Relaxed surfaces of Ba2Be2ThO6 (C2/m)

Miller indices refer to the conventional cell with roughly a = 10.0 Å, b = 5.6 Å, c = 6.7 Å, beta = 119.3°. A slab's termination, or an adsorbate's site, needn't be the most stable one. Unless it was free, the lattice is the bulk crystal's, which may come from another functional.

A (001) slab (4 Ba, 4 Be, 12 O and 2 Th atoms), relaxed in r2SCAN:
22
Lattice="5.6833 0 0 -2.8417 4.96 0 0 0 25.5314" pbc="T T F"
Ba 0 3.127 8.061
O 1.535 0.649 8.273
O 4.149 0.649 8.273
Be 2.842 1.425 8.413
O 2.842 2.896 8.868
Th 0 0.018 9.807
O 0 2.216 10.615
Be 0 3.61 11.296
O -1.331 4.382 11.505
O 1.331 4.382 11.505
Ba 2.842 1.828 11.734
Ba 2.842 4.768 13.798
O 1.331 2.214 14.026
O 4.352 2.214 14.026
Be 0 2.986 14.236
O 0 4.38 14.916
Th 2.842 1.617 15.725
O 2.842 3.699 16.663
Be 0 0.211 17.119
O 1.307 0.986 17.258
O 4.376 0.986 17.258
Ba 0 3.468 17.47

A (001) slab with F added as an adsorbate (4 Ba, 4 Be, 1 F, 12 O and 2 Th atoms, net moment 1 μB), relaxed in r2SCAN with the first 14 atoms held:
23
Lattice="5.6833 0 0 -2.8417 4.96 0 0 0 25.5314" pbc="T T F"
Ba 0 3.127 6.811
O 1.535 0.649 7.023
O 4.149 0.649 7.023
Be 2.842 1.425 7.163
O 2.842 2.896 7.618
Th 0 0.018 8.557
O 0 2.216 9.365
Be 0 3.61 10.046
O -1.331 4.382 10.255
O 1.331 4.382 10.255
Ba 2.842 1.828 10.484
Ba 2.842 4.768 12.548
O 1.331 2.214 12.776
O 4.352 2.214 12.776
Be 0.002 2.99 12.984
O -0.006 4.441 13.53
Th 2.818 1.544 14.404
O 2.91 3.762 15.191
O 0.964 0.838 15.666
O 3.998 0.758 16.174
Be 5.384 0.033 16.261
Ba -0.463 3.596 16.635
F 2.936 4.379 17.67

A (001) slab with F added as an adsorbate (4 Ba, 4 Be, 1 F, 12 O and 2 Th atoms, net moment 1 μB), relaxed in r2SCAN with the first 14 atoms held:
23
Lattice="5.6833 0 0 -2.8417 4.96 0 0 0 25.5314" pbc="T T F"
Ba 0 3.127 6.811
O 1.535 0.649 7.023
O 4.149 0.649 7.023
Be 2.842 1.425 7.163
O 2.842 2.896 7.618
Th 0 0.018 8.557
O 0 2.216 9.365
Be 0 3.61 10.046
O -1.331 4.382 10.255
O 1.331 4.382 10.255
Ba 2.842 1.828 10.484
Ba 2.842 4.768 12.548
O 1.331 2.214 12.776
O 4.352 2.214 12.776
Be 0.005 2.947 13.08
O -0.008 4.341 13.758
Th 2.793 1.55 14.42
O 0.616 1.092 15.18
O 2.745 3.445 15.531
Be 2.872 4.902 16.148
O 4.326 0.815 16.238
Ba -0.025 3.29 16.482
F -1.906 4.847 17.443

A (001) slab with F added as an adsorbate (4 Ba, 4 Be, 1 F, 12 O and 2 Th atoms, net moment 1 μB), relaxed in r2SCAN with the first 14 atoms held:
23
Lattice="5.6833 0 0 -2.8417 4.96 0 0 0 25.5314" pbc="T T F"
Ba 0 3.127 6.811
O 1.535 0.649 7.023
O 4.149 0.649 7.023
Be 2.842 1.425 7.163
O 2.842 2.896 7.618
Th 0 0.018 8.557
O 0 2.216 9.365
Be 0 3.61 10.046
O -1.331 4.382 10.255
O 1.331 4.382 10.255
Ba 2.842 1.828 10.484
Ba 2.842 4.768 12.548
O 1.331 2.214 12.776
O 4.352 2.214 12.776
Be 0.007 2.952 13.051
O 0.06 4.373 13.695
Th 2.806 1.603 14.477
O 2.262 3.94 15.065
O 1.312 0.694 15.908
O 4.426 1.465 15.988
Be 5.488 0.276 16.154
Ba -0.008 3.614 16.695
F 2.42 4.439 17.52

A (001) slab with F added as an adsorbate (4 Ba, 4 Be, 1 F, 12 O and 2 Th atoms, net moment 1 μB), relaxed in HSE06+D4 with the first 14 atoms held:
23
Lattice="5.6833 0 0 -2.8417 4.96 0 0 0 25.5314" pbc="T T F"
Ba 0 3.127 6.811
O 1.535 0.649 7.023
O 4.149 0.649 7.023
Be 2.842 1.425 7.163
O 2.842 2.896 7.618
Th 0 0.018 8.557
O 0 2.216 9.365
Be 0 3.61 10.046
O -1.331 4.382 10.255
O 1.331 4.382 10.255
Ba 2.842 1.828 10.484
Ba 2.842 4.768 12.548
O 1.331 2.214 12.776
O 4.352 2.214 12.776
Be 0.003 2.948 13.058
O -0.002 4.341 13.727
Th 2.791 1.54 14.388
O 0.648 1.072 15.187
O 2.721 3.438 15.473
Be 2.89 4.872 16.117
O 4.365 0.831 16.197
Ba 0 3.272 16.417
F -1.913 4.759 17.416

A (001) slab (4 Ba, 4 Be, 12 O and 2 Th atoms), relaxed in HSE06+D4 with the first 14 atoms held:
22
Lattice="5.6833 0 0 -2.8417 4.96 0 0 0 25.5314" pbc="T T F"
Ba 0 3.127 6.811
O 1.535 0.649 7.023
O 4.149 0.649 7.023
Be 2.842 1.425 7.163
O 2.842 2.896 7.618
Th 0 0.018 8.557
O 0 2.216 9.365
Be 0 3.61 10.046
O -1.331 4.382 10.255
O 1.331 4.382 10.255
Ba 2.842 1.828 10.484
Ba 2.842 4.768 12.548
O 1.331 2.214 12.776
O 4.352 2.214 12.776
Be 0 2.984 12.968
O 0 4.38 13.633
Th 2.842 1.605 14.447
O 2.842 3.684 15.37
Be 0 0.193 15.824
O 1.302 0.97 15.956
O 4.382 0.97 15.956
Ba 0 3.446 16.155
